Relaxed point defects in Ag2CdSiS4 (P21)

Each is one defect in a periodic cell, named by the atoms that it adds and removes. Nearby atoms may have rearranged, and its site needn't be the most stable one. Unless it was free, the lattice is the bulk crystal's, which may come from another functional.

S in place of one Ag atom (Ag11Cd6S25Si6, charge +1), loosely relaxed in r2SCAN:
48
Lattice="6.803 -6.5796 -0.0002 -0.028 -6.5796 7.9861 -6.7749 -6.5796 -7.9859" pbc="T T T"
S -5.503 -7.795 -5.912
S -0.709 -10.611 -5.768
Ag -0.936 -13.192 -5.676
S -4.49 -10.664 -4.436
S 2.517 -10.379 -4.167
Ag -2.336 -9.412 -4.102
S -2.319 -6.868 -3.831
S -2.313 -13.909 -3.679
S -4.188 -5.78 -3.537
Ag -5.961 -9.827 -2.64
S -1.35 -11.055 -2.089
Ag 0.907 -9.935 -2.124
S 0.635 -7.375 -2.102
Si -1.314 -13.204 -1.972
S 0.639 -14.016 -1.935
Si -1.263 -6.445 -1.93
S -1.181 -4.355 -1.869
S -2.255 -7.28 -0.217
S -2.28 -13.87 -0.136
Cd 2.053 -13.173 -0.056
S 4.605 -7.214 -0.094
Cd 2.113 -6.526 -0.15
Cd -4.782 -13.191 0.013
Cd -2.155 -9.879 -0.016
S 2.168 -10.597 0.089
Cd 4.613 -9.759 0.143
S 2.173 -3.964 0.056
Cd -2.129 -16.445 0.17
S -4.646 -10.613 0.182
Ag -0.893 -13.234 1.932
Si 1.228 -9.883 1.901
S 1.185 -7.763 1.855
Si 1.209 -3.307 1.892
Si 1.257 -16.5 1.967
S -0.77 -10.663 1.96
S -0.776 -4.106 2.001
S 1.365 -14.392 2.111
Ag -1.069 -6.64 2.228
S 2.292 -10.528 3.594
Ag 2.073 -6.541 3.928
Ag 4.748 -9.773 4.002
Ag -1.649 -9.572 4.012
Ag 2.103 -12.918 4.136
S 4.484 -13.807 4.353
Ag 1.082 -9.836 5.672
S 0.723 -7.316 5.952
Si 5.536 -13.144 6.053
S 5.531 -11.022 6.101

S in place of one Cd atom (Ag12Cd5S25Si6, charge +1, atomic moments summing to 0.8 μB), relaxed in r2SCAN:
48
Lattice="6.803 -6.5796 -0.0002 -0.028 -6.5796 7.9861 -6.7749 -6.5796 -7.9859" pbc="T T T"
S -0.768 -10.65 -6.026
S -5.512 -7.696 -5.869
Ag -1.029 -13.197 -5.843
S -4.438 -10.54 -4.341
S 2.221 -10.524 -4.334
Ag -2.03 -9.696 -4.036
Ag -4.642 -6.458 -3.757
S -2.186 -13.832 -3.637
S -2.223 -7.249 -3.63
Ag -5.711 -10.112 -2.255
Ag 1.081 -9.8 -2.16
S 0.883 -7.226 -2.175
S -1.194 -11.015 -1.981
Si -1.134 -6.519 -1.961
S -1.219 -4.398 -1.979
Si -1.341 -13.103 -1.87
S 0.647 -14.096 -1.838
S 4.617 -7.238 -0.151
S 1.745 -13.629 -0.122
S -1.932 -7.197 -0.115
Cd 2.122 -6.515 -0.067
Cd -2.215 -16.398 0.029
S -2.225 -13.8 -0.042
Cd -4.73 -13.143 0.022
Cd -2.072 -9.713 -0.001
S -4.568 -10.574 0.091
S 2.174 -10.356 0.096
Cd 4.63 -9.85 0.076
S 2.113 -3.904 0.12
S 1.097 -14.341 1.708
Si 1.216 -16.565 1.876
Si 1.244 -9.748 1.882
S -0.759 -10.518 1.987
S 1.221 -7.611 2.03
Si 1.234 -3.251 1.992
S -0.771 -3.974 2.064
Ag -1.061 -6.523 2.197
Ag -1.072 -13.003 2.317
S 2.241 -10.47 3.616
Ag 2.266 -12.907 3.945
Ag -2.177 -9.767 3.956
Ag 4.611 -9.701 3.983
Ag 2.181 -6.417 4.068
S 4.566 -13.863 4.284
Ag 0.959 -9.808 5.661
Si 5.536 -13.132 6.025
S 5.507 -11.009 5.996
S 0.743 -7.295 5.989

S in place of one Si atom (Ag12Cd6S25Si5, charge +2), loosely relaxed in r2SCAN:
48
Lattice="6.803 -6.5796 -0.0002 -0.028 -6.5796 7.9861 -6.7749 -6.5796 -7.9859" pbc="T T T"
S -5.529 -7.731 -6.07
S -0.754 -10.517 -5.919
Ag -0.965 -13.072 -5.718
S 2.29 -10.562 -4.314
S -4.509 -10.543 -4.342
Ag -2.174 -9.633 -3.962
Ag -4.844 -6.429 -4.038
S -2.253 -13.828 -3.673
S -2.257 -7.151 -3.608
Ag -5.859 -9.876 -2.329
Ag 0.967 -9.841 -2.315
S 0.744 -7.339 -2.09
S 0.768 -13.913 -1.999
Si -1.235 -13.141 -1.972
S -1.258 -11.004 -1.977
S -1.231 -6.54 -1.986
S -1.128 -4.498 -1.999
S -2.108 -7.195 -0.151
S -2.174 -13.825 -0.133
Cd -4.651 -13.067 -0.097
S 4.658 -7.258 -0.079
Cd -2.136 -16.41 0.039
Cd 2.077 -13.068 -0.039
Cd 2.2 -6.508 -0.027
S -4.666 -10.485 0.106
S 2.148 -10.503 0.074
Cd -2.172 -9.897 0.083
Cd 4.616 -9.811 0.135
S 2.175 -3.956 0.082
Si 1.222 -9.849 1.941
S 1.167 -7.727 1.906
Si 1.25 -3.277 1.929
Si 1.24 -16.404 1.963
S 1.341 -14.273 2.042
S -0.742 -4.072 1.986
Ag -0.97 -13.173 2.123
S -0.779 -10.614 2.052
Ag -1.01 -6.55 2.453
S 2.312 -10.507 3.615
Ag 4.752 -9.686 3.94
Ag 2.119 -6.448 3.939
Ag -2.15 -9.783 4.043
Ag 2.177 -12.913 4.137
S 4.461 -13.934 4.399
Ag 1.108 -9.788 5.716
S 0.743 -7.31 5.936
S 5.486 -11.056 5.994
Si 5.543 -13.17 6.059

S in place of one Si atom (Ag12Cd6S25Si5, charge +1, atomic moments summing to 0.7 μB), loosely relaxed in r2SCAN:
48
Lattice="6.803 -6.5796 -0.0002 -0.028 -6.5796 7.9861 -6.7749 -6.5796 -7.9859" pbc="T T T"
S -5.5 -7.73 -6.027
S -0.795 -10.604 -5.913
Ag -0.981 -13.159 -5.78
S 2.254 -10.577 -4.292
S -4.486 -10.521 -4.319
Ag -4.739 -6.465 -3.961
Ag -2.106 -9.608 -3.95
S -2.161 -7.105 -3.802
S -2.244 -13.792 -3.682
Ag -5.859 -9.833 -2.314
Ag 0.922 -9.81 -2.283
S 0.801 -7.289 -2.164
S -1.224 -6.502 -2.101
S -1.094 -4.431 -2.111
S 0.762 -13.869 -1.954
Si -1.241 -13.104 -1.97
S -1.306 -10.974 -1.909
S -2.235 -13.847 -0.183
Cd -4.694 -13.052 -0.067
S 4.64 -7.307 -0.097
Cd 2.157 -6.532 -0.078
Cd 4.66 -9.909 0.05
Cd -2.133 -16.414 0.058
Cd 2.118 -13.125 0.053
S -4.701 -10.503 0.138
S 2.161 -10.513 0.061
S 2.182 -3.961 0.101
Cd -2.215 -9.761 0.152
S -2.283 -7.257 0.318
Ag -1.023 -13.125 1.944
Si 1.271 -9.826 1.921
S 1.228 -7.701 1.938
Si 1.259 -3.277 1.949
Si 1.184 -16.447 1.991
S -0.716 -10.615 2.019
S -0.727 -4.063 1.998
S 1.183 -14.329 2.081
Ag -1.074 -6.628 2.419
S 2.378 -10.488 3.588
Ag -2.178 -9.771 3.923
Ag 2.192 -12.908 4.007
Ag 4.817 -9.652 3.962
Ag 2.11 -6.413 3.982
S 4.471 -13.929 4.423
Ag 1.162 -9.837 5.69
S 5.507 -11.059 6.016
S 0.751 -7.335 5.958
Si 5.554 -13.179 6.073

Ag in place of one S atom (Ag13Cd6S23Si6, charge +1), relaxed in r2SCAN:
48
Lattice="6.803 -6.5796 -0.0002 -0.028 -6.5796 7.9861 -6.7749 -6.5796 -7.9859" pbc="T T T"
S -5.555 -7.705 -5.998
S -0.711 -10.529 -5.933
Ag -1.008 -13.091 -5.711
S -4.463 -10.529 -4.336
S 2.256 -10.518 -4.234
Ag -2.085 -9.64 -3.978
Ag -4.667 -6.437 -3.957
S -2.195 -7.173 -3.714
S -2.268 -13.826 -3.649
Ag -5.812 -9.885 -2.321
Ag 0.99 -9.844 -2.159
S 0.767 -13.92 -1.997
Si -1.229 -13.149 -1.952
S -1.238 -11.026 -1.991
Si -1.23 -6.541 -1.953
S 0.771 -7.322 -1.89
S -1.204 -4.413 -1.911
S -2.255 -7.264 -0.184
S -2.155 -13.81 -0.095
Cd -4.673 -13.127 -0.068
Cd 2.086 -12.997 -0.092
S 4.639 -7.197 -0.09
Cd -2.188 -9.836 0.008
Cd -2.127 -16.39 0.059
S -4.645 -10.542 0.146
S 2.224 -10.455 0.122
Cd 4.706 -9.73 0.103
Cd 2.184 -6.464 0.052
S 2.173 -3.905 0.127
Ag -0.915 -6.478 1.826
S -0.701 -10.625 1.913
Si 1.275 -16.422 1.985
S 1.499 -14.287 2.02
Si 1.277 -9.816 1.961
Si 1.25 -3.248 1.98
S 1.252 -7.698 2.073
S -0.764 -4 2.067
Ag -0.848 -13.222 2.172
S 2.333 -10.536 3.64
Ag -2.146 -10.186 3.846
Ag 4.131 -13.987 4.078
Ag 1.526 -12.788 4.053
Ag 4.748 -9.694 4.092
Ag 2.112 -6.376 4.148
Ag 1.046 -9.868 5.722
Si 5.473 -13.202 5.953
S 5.548 -11.062 6.041
S 0.694 -7.361 5.978

Ag in place of one S atom (Ag13Cd6S23Si6, charge +3), loosely relaxed in r2SCAN:
48
Lattice="6.803 -6.5796 -0.0002 -0.028 -6.5796 7.9861 -6.7749 -6.5796 -7.9859" pbc="T T T"
S -5.773 -7.684 -6.159
S -0.715 -10.609 -5.994
Ag -0.85 -12.955 -5.146
S -4.465 -10.341 -4.281
S 2.162 -10.595 -4.218
Ag -2.01 -9.628 -4.074
Ag -4.697 -6.614 -4.094
S -2.225 -7.184 -3.73
S -2.36 -13.9 -3.448
Ag 3.146 -8.485 -3.176
Ag -5.752 -9.721 -2.208
Ag 0.829 -9.955 -2.051
S 0.787 -13.795 -1.964
S -1.403 -11.023 -2.006
Si -1.29 -6.54 -1.957
S -1.179 -4.418 -1.973
Si -1.232 -13.127 -1.848
S 0.683 -7.384 -1.83
S 4.233 -7.56 -1.065
S -2.294 -7.193 -0.168
S -2.073 -13.781 0.041
Cd 2.027 -12.976 0.038
Cd -2.172 -9.724 -0.006
Cd -2.152 -16.323 0.102
Cd -4.494 -13.029 0.058
S 2.241 -10.425 0.124
Cd 4.75 -9.893 0.121
Cd 2.085 -6.403 0.059
S 2.195 -3.879 0.139
S -4.624 -10.487 0.154
Ag -0.625 -6.555 1.572
S -0.656 -10.523 1.855
Si 1.241 -16.408 1.974
Si 1.334 -9.779 1.967
Si 1.243 -3.216 1.987
S 1.45 -14.297 2.119
S -0.712 -4.105 2.057
S 1.503 -7.657 2.164
Ag -0.839 -13.069 2.269
Ag -2.192 -10.564 3.73
S 2.351 -10.557 3.653
Ag 4.738 -9.653 3.872
Ag 1.513 -12.761 4.187
Ag 2.175 -6.159 4.194
Ag 1.091 -9.924 5.73
S 5.573 -10.987 6.01
S 0.812 -7.336 6.024
Si 5.847 -12.963 6.395

Ag in place of one S atom (Ag13Cd6S23Si6, charge -1), relaxed in r2SCAN:
48
Lattice="6.803 -6.5796 -0.0002 -0.028 -6.5796 7.9861 -6.7749 -6.5796 -7.9859" pbc="T T T"
S -5.473 -7.763 -5.951
S -0.69 -10.613 -5.871
Ag -0.926 -13.163 -5.751
S -4.86 -10.737 -4.379
S 2.477 -10.592 -4.347
Ag -2.455 -10.255 -3.988
Ag -4.404 -6.484 -3.933
S -2.148 -13.92 -3.644
S -2.281 -7.79 -3.564
Ag -0.953 -4.733 -2.65
Ag -5.743 -9.792 -2.2
Ag 1.325 -10.286 -2.107
S 0.849 -13.865 -1.959
Si -1.185 -13.202 -1.906
S -1.152 -11.082 -1.947
S 0.823 -7.793 -1.903
Si -1.192 -6.929 -1.908
Cd -1.665 -2.935 -0.774
S 4.65 -6.97 -0.155
S -2.195 -7.517 -0.05
Cd 2.11 -6.525 -0.129
S -2.132 -13.77 -0.043
Cd -4.623 -13.101 0.053
Cd 2.213 -13.134 0.056
Cd -2.149 -10.048 0.134
S 2.129 -3.925 0.06
S -4.675 -10.514 0.164
Cd -2.203 -16.332 0.259
S 2.417 -10.602 0.279
S -0.924 -3.862 1.599
Si 1.246 -9.904 1.944
S 1.128 -7.764 1.889
Si 1.119 -3.306 1.851
Si 1.274 -16.417 2.043
S 1.277 -14.298 2.104
S -0.747 -10.661 2.132
Ag -1.107 -6.411 2.063
Ag -0.921 -13.063 2.796
Ag 4.624 -9.838 3.678
S 2.117 -10.43 3.809
Ag 2.29 -6.662 3.827
S 4.447 -13.305 4.279
Ag 1.778 -12.845 4.349
Ag -2.335 -9.2 4.426
Ag 0.468 -9.081 5.222
Si 5.488 -12.722 6.027
S 5.414 -10.618 6.034
S 0.749 -6.748 5.962

Ag in place of one S atom (Ag13Cd6S23Si6, charge -3), relaxed in r2SCAN:
48
Lattice="6.803 -6.5796 -0.0002 -0.028 -6.5796 7.9861 -6.7749 -6.5796 -7.9859" pbc="T T T"
S -6.026 -7.426 -6.101
S -0.73 -10.224 -6.019
Ag -1.562 -12.481 -5.312
S -4.561 -10.247 -4.597
S 2.295 -10.536 -4.163
Ag -4.715 -6.446 -4.12
Ag -2.116 -9.643 -3.988
S -2.237 -7.18 -3.599
S -2.322 -13.902 -3.456
Ag -6.124 -9.641 -2.756
Ag 1.007 -9.753 -2.118
S 0.757 -13.798 -2.034
S -1.29 -10.954 -1.965
Si -1.16 -6.527 -1.893
Si -1.271 -13.094 -1.815
S 0.838 -7.253 -1.771
S -1.18 -4.418 -1.813
Cd -4.598 -13.326 -0.212
S -2.184 -7.313 -0.131
S 2.116 -3.132 -0.114
S -2.078 -13.752 0.009
Cd 2.112 -13.328 -0.002
Cd 4.298 -9.625 -0.032
S 1.92 -10.803 0.191
S -4.644 -10.546 0.248
Cd -2.182 -9.916 0.16
Ag 5.535 -7.209 0.212
Cd 2.834 -7.247 0.251
Cd 4.136 -4.713 0.255
Si 1.087 -2.981 1.715
S -0.779 -3.992 1.812
S 0.957 -7.911 1.87
Si 1.094 -10.007 2.019
Si 1.314 -16.398 2.073
S 1.498 -14.274 2.207
S -0.906 -10.727 2.182
Ag -1.159 -6.46 2.155
Ag -0.88 -13.314 2.29
Ag 2.403 -6.189 3.154
S 2.229 -10.553 3.699
Ag 4.736 -9.793 3.841
Ag -2.089 -9.653 4.199
S 4.687 -13.759 4.332
Ag 2.283 -12.973 4.399
S 1.181 -6.823 5.427
Ag 0.823 -9.419 5.516
Si 5.92 -13.015 5.97
S 5.484 -10.875 6.013

Ag in place of one S atom (Ag13Cd6S23Si6, charge +2, atomic moments summing to 0.5 μB), relaxed in r2SCAN:
48
Lattice="6.803 -6.5796 -0.0002 -0.028 -6.5796 7.9861 -6.7749 -6.5796 -7.9859" pbc="T T T"
S -5.618 -7.682 -6.109
S -0.742 -10.53 -5.962
Ag -0.766 -12.946 -5.262
S -4.531 -10.423 -4.25
S 2.187 -10.566 -4.225
Ag -2.127 -9.65 -4.039
Ag -4.699 -6.553 -4.024
S -2.229 -7.19 -3.728
S -2.302 -13.879 -3.546
Ag 3.137 -8.488 -3.154
Ag -5.892 -9.824 -2.192
S 0.792 -13.857 -1.973
S -1.328 -11.022 -2.026
Ag 0.903 -9.934 -1.976
Si -1.282 -6.552 -1.959
S -1.183 -4.434 -1.954
Si -1.214 -13.137 -1.906
S 0.699 -7.362 -1.838
S 4.217 -7.553 -1.13
S -2.298 -7.233 -0.185
Cd -4.503 -13.102 -0.072
Cd -2.066 -16.326 -0.008
S -2.058 -13.775 -0.016
Cd 2.039 -12.997 0.008
Cd -2.21 -9.773 -0.033
Cd 2.195 -6.421 0.049
Cd 4.747 -9.753 0.084
S -4.65 -10.521 0.154
S 2.272 -10.467 0.182
S 2.245 -3.896 0.174
Ag -0.644 -6.465 1.525
S -0.671 -10.536 1.829
Si 1.234 -16.404 1.973
Si 1.311 -9.776 1.987
S -0.724 -4.028 1.998
Si 1.27 -3.219 1.993
S 1.455 -14.29 2.099
S 1.434 -7.654 2.122
Ag -0.854 -13.097 2.249
Ag -2.151 -10.579 3.742
S 2.285 -10.515 3.706
Ag 4.705 -9.689 3.85
Ag 1.455 -12.737 4.145
Ag 2.148 -6.257 4.189
Ag 1.069 -9.842 5.838
S 5.46 -11.039 5.954
S 0.767 -7.309 6.015
Si 5.941 -12.861 6.904

Ag in place of one S atom (Ag13Cd6S23Si6, charge -2, atomic moments summing to 0.6 μB), loosely relaxed in r2SCAN:
48
Lattice="6.803 -6.5796 -0.0002 -0.028 -6.5796 7.9861 -6.7749 -6.5796 -7.9859" pbc="T T T"
S -6.069 -7.418 -6.085
S -0.743 -10.21 -5.992
Ag -1.605 -12.472 -5.265
S -4.596 -10.233 -4.535
S 2.292 -10.52 -4.226
Ag -4.746 -6.42 -4.086
Ag -2.138 -9.645 -3.946
S -2.244 -7.167 -3.613
S -2.358 -13.902 -3.434
Ag 0.64 -16.254 -2.669
Ag 0.991 -9.765 -2.198
S 0.745 -13.813 -2.022
S -1.271 -10.966 -1.954
Si -1.155 -6.539 -1.908
S -1.155 -4.424 -1.859
Si -1.279 -13.101 -1.795
S 0.851 -7.26 -1.811
Cd -4.589 -13.294 -0.142
Cd 4.403 -9.631 -0.067
S -2.175 -7.287 -0.135
S 2.093 -3.158 -0.062
S -2.087 -13.772 0.022
Cd 2.144 -13.227 -0.044
S 2.022 -10.686 0.134
Cd -2.19 -9.882 0.145
S -4.648 -10.554 0.199
Cd 2.79 -7.061 0.183
Ag 5.484 -7.18 0.255
Cd 4.159 -4.622 0.323
Si 1.066 -2.979 1.758
S 1.086 -7.852 1.895
S -0.822 -3.966 1.855
Si 1.308 -16.377 2.015
Si 1.168 -9.965 1.99
S 1.485 -14.251 2.121
S -0.822 -10.705 2.11
Ag -1.066 -6.478 2.118
Ag -0.894 -13.288 2.28
Ag 2.319 -6.147 3.39
S 2.291 -10.579 3.653
Ag 4.755 -9.761 3.931
Ag -2.079 -9.729 4.119
S 4.66 -13.835 4.239
Ag 2.241 -13.01 4.299
Ag 0.893 -9.577 5.512
S 1.093 -6.988 5.526
Si 5.823 -13.159 5.902
S 5.486 -11.025 6.067

Ag in place of one S atom (Ag13Cd6S23Si6, charge -4, atomic moments summing to 0.5 μB), relaxed in r2SCAN:
48
Lattice="6.803 -6.5796 -0.0002 -0.028 -6.5796 7.9861 -6.7749 -6.5796 -7.9859" pbc="T T T"
S -6.016 -7.38 -6.072
S -0.66 -10.248 -6.043
Ag -1.755 -12.474 -5.405
S -4.56 -10.224 -4.57
S 2.375 -10.532 -4.146
Ag -4.871 -6.392 -4.058
Ag -2.04 -9.653 -4.048
S -2.454 -7.203 -3.67
S -2.314 -13.858 -3.418
Ag -6.071 -9.708 -2.65
S 0.595 -7.432 -2.129
S 0.736 -13.827 -1.952
S -1.271 -10.949 -1.953
Ag 1.138 -9.913 -2.02
Si -1.321 -6.593 -1.998
Si -1.283 -13.087 -1.772
S -1.221 -4.492 -1.821
Cd 2.866 -7.439 -0.563
Cd -4.614 -13.23 -0.164
S -2.19 -7.325 -0.138
S 2.056 -3.08 -0.087
S -2.102 -13.699 0.063
Cd 2.106 -13.44 0.071
Cd 4.367 -9.701 0.06
Cd -2.134 -9.92 0.175
Ag 5.525 -7.236 0.203
S 1.979 -10.899 0.273
S -4.608 -10.478 0.298
Cd 3.83 -4.924 0.255
S 1.153 -7.928 1.552
Si 1.082 -2.923 1.769
S -0.774 -3.977 1.925
Si 1.122 -9.976 2.024
Si 1.331 -16.352 2.143
Ag -0.798 -6.485 2.133
S -0.879 -10.69 2.22
S 1.517 -14.232 2.329
Ag -0.879 -13.324 2.354
Ag 2.289 -6.196 3.03
S 2.196 -10.445 3.773
Ag 4.722 -9.741 3.945
S 4.814 -13.678 4.253
Ag -2.069 -9.577 4.267
Ag 2.463 -12.845 4.631
S 1.228 -6.714 5.447
Ag 0.73 -9.317 5.579
Si 5.949 -12.966 5.991
S 5.466 -10.849 6.108

Ag in place of one Cd atom (Ag13Cd5S24Si6, charge -1), relaxed in r2SCAN:
48
Lattice="6.803 -6.5796 -0.0002 -0.028 -6.5796 7.9861 -6.7749 -6.5796 -7.9859" pbc="T T T"
S -0.741 -10.627 -5.965
S -5.511 -7.727 -6.015
Ag -0.975 -13.167 -5.702
S 2.293 -10.574 -4.337
S -4.509 -10.542 -4.339
Ag -2.087 -9.687 -4.003
Ag -4.728 -6.445 -3.888
S -2.29 -13.836 -3.657
S -2.26 -7.229 -3.659
Ag 1.005 -9.869 -2.277
Ag -5.804 -9.822 -2.286
Si -1.214 -13.164 -1.965
S -1.261 -11.032 -1.977
S 0.788 -7.311 -2.029
S 0.751 -13.908 -1.947
Si -1.225 -6.577 -1.94
S -1.223 -4.442 -1.949
S -2.181 -13.818 -0.121
Cd -4.645 -13.074 -0.051
Ag 2.213 -12.996 -0.073
S -2.158 -7.243 -0.13
S 4.631 -7.235 -0.115
Cd -2.15 -9.786 0.041
Cd 2.137 -6.527 -0.049
Cd -2.129 -16.377 0.065
S -4.639 -10.531 0.117
S 2.146 -10.465 0.096
Cd 4.606 -9.828 0.06
S 2.177 -3.943 0.107
S 1.254 -14.326 1.894
Si 1.234 -9.835 1.927
Si 1.238 -3.27 1.945
Si 1.23 -16.414 1.965
S -0.77 -10.595 2.006
S 1.224 -7.703 1.991
S -0.762 -4.02 2.006
Ag -1.079 -6.574 2.207
Ag -0.959 -13.155 2.272
S 2.267 -10.555 3.626
Ag 2.057 -13.037 3.927
Ag -2.126 -9.728 3.987
Ag 4.674 -9.716 3.974
Ag 2.077 -6.417 4.037
S 4.503 -13.834 4.328
Ag 0.98 -9.864 5.664
Si 5.533 -13.149 6.029
S 5.532 -11.024 6.019
S 0.729 -7.33 5.998

Cd in place of one S atom (Ag12Cd7S23Si6, charge +2), relaxed in r2SCAN:
48
Lattice="6.803 -6.5796 -0.0002 -0.028 -6.5796 7.9861 -6.7749 -6.5796 -7.9859" pbc="T T T"
S -5.587 -7.705 -6.001
S -0.72 -10.555 -5.941
Ag -1.019 -13.1 -5.641
S -4.473 -10.514 -4.311
S 2.21 -10.494 -4.217
Ag -2.094 -9.637 -4
Ag -4.664 -6.427 -3.985
S -2.196 -7.17 -3.741
S -2.294 -13.862 -3.622
Ag -5.774 -9.862 -2.264
Ag 0.95 -9.824 -2.124
S 0.772 -13.909 -2.02
Si -1.225 -13.153 -1.959
S -1.253 -11.033 -2.02
Si -1.229 -6.53 -1.986
S -1.213 -4.397 -1.955
S 0.782 -7.298 -1.904
S -2.27 -7.261 -0.228
S -2.132 -13.804 -0.087
Cd 2.079 -12.969 -0.124
Cd -4.617 -13.125 -0.017
Cd -2.192 -9.831 -0.035
S 4.615 -7.214 -0.044
Cd -2.133 -16.367 0.084
S -4.646 -10.551 0.146
S 2.228 -10.433 0.133
Cd 4.717 -9.778 0.101
Cd 2.143 -6.447 0.075
S 2.183 -3.903 0.146
Ag -0.86 -6.482 1.684
S -0.7 -10.609 1.878
Si 1.254 -16.424 1.971
S 1.466 -14.285 1.975
Si 1.28 -9.812 1.975
Si 1.253 -3.245 1.997
S 1.265 -7.69 2.117
S -0.755 -4.028 2.063
Ag -0.861 -13.2 2.16
S 2.304 -10.543 3.674
Ag -2.206 -10.311 3.768
Cd 4.207 -14.045 4.049
Ag 1.539 -12.826 3.997
Ag 4.72 -9.72 4.02
Ag 2.121 -6.351 4.172
Ag 1.061 -9.887 5.789
S 5.544 -11.032 6.032
S 0.714 -7.362 6.01
Si 5.581 -13.122 6.165

Cd in place of one S atom (Ag12Cd7S23Si6, charge -2), loosely relaxed in r2SCAN:
48
Lattice="6.803 -6.5796 -0.0002 -0.028 -6.5796 7.9861 -6.7749 -6.5796 -7.9859" pbc="T T T"
S -0.807 -10.71 -5.984
S -5.414 -7.726 -5.901
Ag -0.951 -13.282 -5.664
S 2.184 -10.878 -4.454
S -4.568 -10.611 -4.35
Ag -2.171 -9.755 -4.044
S -2.152 -7.282 -3.802
S -2.222 -13.932 -3.583
Ag -4.66 -6.816 -3.593
Ag -5.648 -9.527 -2.37
Ag 1.097 -10.063 -2.279
S -1.261 -11.03 -2.022
S 0.903 -7.467 -2.039
Si -1.131 -6.684 -2.045
Si -1.175 -13.167 -1.918
S -1.088 -4.616 -1.859
S 0.802 -13.739 -1.585
Cd 3.792 -9.17 -1.492
S -2.102 -7.448 -0.318
S -2.262 -13.74 -0.107
Cd -4.736 -13.063 0.016
Cd -2.175 -9.929 0.042
S 4.657 -7.061 0.001
Cd 2.172 -6.437 -0.049
Cd -2.11 -16.28 0.083
S -4.675 -10.538 0.075
S 2.22 -3.883 0.127
S 2.248 -10.674 0.308
Cd 3.235 -12.784 1.591
S 1.097 -14.444 1.746
S -0.806 -3.861 1.723
Si 1.162 -16.542 1.939
Ag -0.867 -6.388 1.908
Si 1.179 -3.264 1.942
Si 1.267 -9.827 1.996
S 1.268 -7.689 2
Ag -0.997 -13.072 2.108
S -0.77 -10.53 2.068
Ag 1.445 -12.902 3.828
S 2.188 -10.472 3.804
Ag 4.759 -9.865 3.818
Cd 4.289 -13.872 4.019
Ag -2.232 -10.028 4.045
Ag 2.154 -6.489 4.129
Ag 0.929 -9.718 5.894
Si 5.463 -12.903 6.096
S 5.684 -10.763 6.06
S 0.664 -7.202 6.051

Cd in place of one S atom (Ag12Cd7S23Si6, charge -4), loosely relaxed in r2SCAN:
48
Lattice="6.803 -6.5796 -0.0002 -0.028 -6.5796 7.9861 -6.7749 -6.5796 -7.9859" pbc="T T T"
S -0.778 -10.673 -5.831
S -5.273 -7.778 -5.849
Ag -0.849 -13.334 -5.36
S -4.504 -10.736 -4.36
S 2.279 -10.63 -4.303
Ag -2.212 -9.666 -3.967
Ag 1.821 -12.993 -3.752
S -2.486 -7.22 -3.676
S -2.188 -14.168 -3.412
Ag -5.626 -9.683 -2.428
Ag 1.016 -9.973 -2.137
S 0.568 -7.503 -2.13
S -1.319 -11.088 -1.964
Si -1.323 -6.687 -1.986
Si -1.253 -13.217 -1.827
S 0.792 -13.852 -1.692
S -1.277 -4.629 -1.652
Cd 2.839 -5.998 -1.526
Cd 3.758 -8.867 -1.388
S -2.293 -7.415 -0.181
Cd -2.081 -16.384 0.113
S -2.088 -13.775 0.082
Cd -4.567 -13.109 0.124
Cd -2.22 -9.914 0.094
S 2.27 -3.874 0.125
S -4.709 -10.529 0.206
S 2.163 -10.488 0.246
Cd 2.244 -12.98 0.269
S 5.029 -7.052 0.263
S 1.198 -7.562 1.609
S -0.757 -3.787 1.757
Si 1.146 -9.605 1.945
Si 1.245 -3.325 1.948
S 1.066 -14.366 2.035
Ag -1.092 -6.386 2.005
Si 1.165 -16.488 2.056
S -0.82 -10.524 2.052
Ag -1.058 -13.011 2.451
S 2.05 -10.205 3.743
Ag 2.086 -12.785 3.753
Ag 4.543 -11.076 3.754
Ag 2.218 -6.712 3.767
Ag -2.01 -9.96 4.223
Cd 4.53 -13.864 4.274
Ag 0.785 -9.777 5.952
S 5.808 -10.836 6.131
S 1.052 -7.172 6.06
Si 5.795 -13.048 6.341

Cd in place of one S atom (Ag12Cd7S23Si6, charge +1, atomic moments summing to 0.5 μB), relaxed in r2SCAN:
48
Lattice="6.803 -6.5796 -0.0002 -0.028 -6.5796 7.9861 -6.7749 -6.5796 -7.9859" pbc="T T T"
S -5.565 -7.718 -5.99
S -0.743 -10.576 -5.935
Ag -1.007 -13.111 -5.612
S -4.482 -10.532 -4.306
S 2.203 -10.519 -4.236
Ag -2.106 -9.65 -3.991
Ag -4.666 -6.439 -3.976
S -2.201 -7.178 -3.749
S -2.3 -13.869 -3.605
Ag -5.776 -9.862 -2.256
Ag 0.969 -9.821 -2.141
S 0.768 -13.901 -2.007
S -1.251 -11.027 -1.998
Si -1.221 -6.521 -2.008
S -1.223 -4.387 -1.974
Si -1.231 -13.15 -1.949
S 0.79 -7.285 -1.929
S -2.253 -7.257 -0.26
S -2.147 -13.801 -0.087
Cd 2.104 -12.986 -0.104
Cd -4.633 -13.115 -0.018
Cd -2.187 -9.814 -0.002
Cd -2.133 -16.366 0.078
S 2.242 -10.444 0.129
Cd 4.731 -9.744 0.094
S 4.637 -7.193 0.054
Cd 2.168 -6.469 0.062
S 2.178 -3.912 0.147
S -4.642 -10.546 0.153
Ag -0.907 -6.504 1.735
S 1.359 -14.31 1.934
S -0.681 -10.631 1.871
Si 1.227 -16.437 1.974
Si 1.29 -9.818 1.97
Si 1.25 -3.257 1.997
S 1.268 -7.7 2.09
S -0.757 -4.028 2.06
Ag -0.905 -13.182 2.161
S 2.299 -10.543 3.679
Ag -2.199 -10.223 3.752
Cd 4.359 -13.963 3.908
Ag 1.601 -12.864 3.955
Ag 4.727 -9.74 4.054
Ag 2.097 -6.377 4.171
Ag 1.044 -9.842 5.781
S 0.709 -7.336 6.048
S 5.562 -11.023 6.075
Si 5.51 -13.153 6.158
